Relaxed structures from a DFT study of the aqueous cleavage of the Si-N bond of Si(CH3)(OH)2-NHSiH3 (a cluster model of SiCN) by water (helped by H3PO4); 3 further explicit waters

They can include metastable forms and fragments. Learned potentials proposed many of the starting structures.

The reactants' complex (1 C, 20 H, 1 N, 10 O, 1 P and 2 Si atoms, singlet), relaxed in B3LYP-D4 in a continuum of water:
35
pbc="F F F"
C -0.257 1.217 4.28
Si -0.838 0.578 2.665
O -0.63 -1.027 2.522
O -2.334 1.094 2.301
N 0.243 1.3 1.344
Si 2.053 1.049 1.365
O -3.682 -0.487 0.642
O -1.247 -1.929 -2.313
P -0.577 -1.464 -0.951
O -1.447 -1.979 0.169
O 0.817 -2.219 -0.841
O -0.349 0.035 -0.971
O 1.23 0.918 -2.94
O -0.097 -0.924 -4.468
O 2.871 -1.053 -2.006
H -0.278 2.318 4.289
H -0.913 0.85 5.086
H 0.772 0.887 4.495
H -0.934 -1.473 1.679
H -2.888 0.563 1.655
H 0.038 2.307 1.262
H 2.26 -0.407 1.438
H 2.563 1.632 0.111
H 2.569 1.749 2.556
H -2.938 -1.086 0.377
H -0.08 0.877 0.418
H -0.828 -1.551 -3.149
H -3.97 -0.061 -0.18
H 1.598 -1.781 -1.308
H 0.618 0.736 -2.177
H 1.33 1.88 -3.002
H -0.734 -0.542 -5.09
H 0.393 -0.155 -4.087
H 3.218 -1.583 -2.741
H 2.446 -0.268 -2.428

The products' complex (1 C, 20 H, 1 N, 10 O, 1 P and 2 Si atoms, singlet), relaxed in B3LYP-D4 in a continuum of water:
35
pbc="F F F"
C -4.357 0.215 0.338
Si -2.523 0.141 0.192
O -2.128 0.355 -1.388
O -1.847 -1.253 0.761
N 1.068 1.2 1.294
Si 1.929 1.827 2.767
O -2.142 -3.378 -0.771
O 0.517 -0.331 -1.886
P 1.097 -1.689 -1.239
O 2.586 -1.753 -1.394
O 0.817 -1.526 0.342
O 0.264 -2.804 -1.798
O 1.966 1.829 -1.295
O 4.202 0.377 -1.124
O -1.772 1.266 1.161
H -4.671 0.09 1.386
H -4.737 1.184 -0.025
H -4.825 -0.581 -0.263
H -1.202 0.142 -1.648
H -2.065 -2.094 0.259
H 0.03 1.325 1.327
H 3.363 1.565 2.545
H 1.619 3.267 2.838
H 1.384 1.073 3.911
H 1.39 1.645 0.403
H -2.098 -4.237 -0.324
H 1.054 0.495 -1.703
H 1.203 0.182 1.134
H -1.243 -3.241 -1.178
H 2.887 1.447 -1.304
H -0.151 -1.466 0.57
H 3.657 -0.447 -1.236
H 4.818 0.381 -1.872
H 1.971 2.606 -1.873
H -2.063 2.188 1.092

An intermediate (1 C, 20 H, 1 N, 10 O, 1 P and 2 Si atoms, singlet), relaxed in B3LYP-D4 in a continuum of water:
35
pbc="F F F"
C -1.995 0.325 -1.419
Si -0.146 0.119 -1.503
O 0.718 0.597 -2.844
O 0.638 -0.731 -0.305
N -0.341 -1.662 -2.429
Si 1.092 -2.757 -2.352
O -1.052 -2.089 1.355
O 0.002 0.792 3.267
P -1.26 1.301 2.628
O -2.152 2.122 3.686
O -2.22 0.083 2.266
O -1.111 2.24 1.458
O 0.179 1.783 -0.687
O 2.678 2.295 -0.067
O 2.091 0.349 1.708
H -2.435 -0.486 -0.818
H -2.307 1.283 -0.985
H -2.422 0.248 -2.432
H 1.003 1.522 -2.864
H 1.179 -0.274 0.389
H -0.612 -1.479 -3.402
H 1.004 -3.671 -3.515
H 2.322 -1.951 -2.442
H 1.007 -3.526 -1.098
H -0.381 -1.705 0.739
H -0.54 -2.56 2.031
H -1.151 -2.144 -2.019
H -2.315 1.645 4.517
H -1.753 -0.753 1.948
H 1.136 2.045 -0.507
H -0.342 1.96 0.181
H 2.814 3.168 0.331
H 2.637 1.659 0.689
H 1.347 0.528 2.353
H 2.689 -0.277 2.142
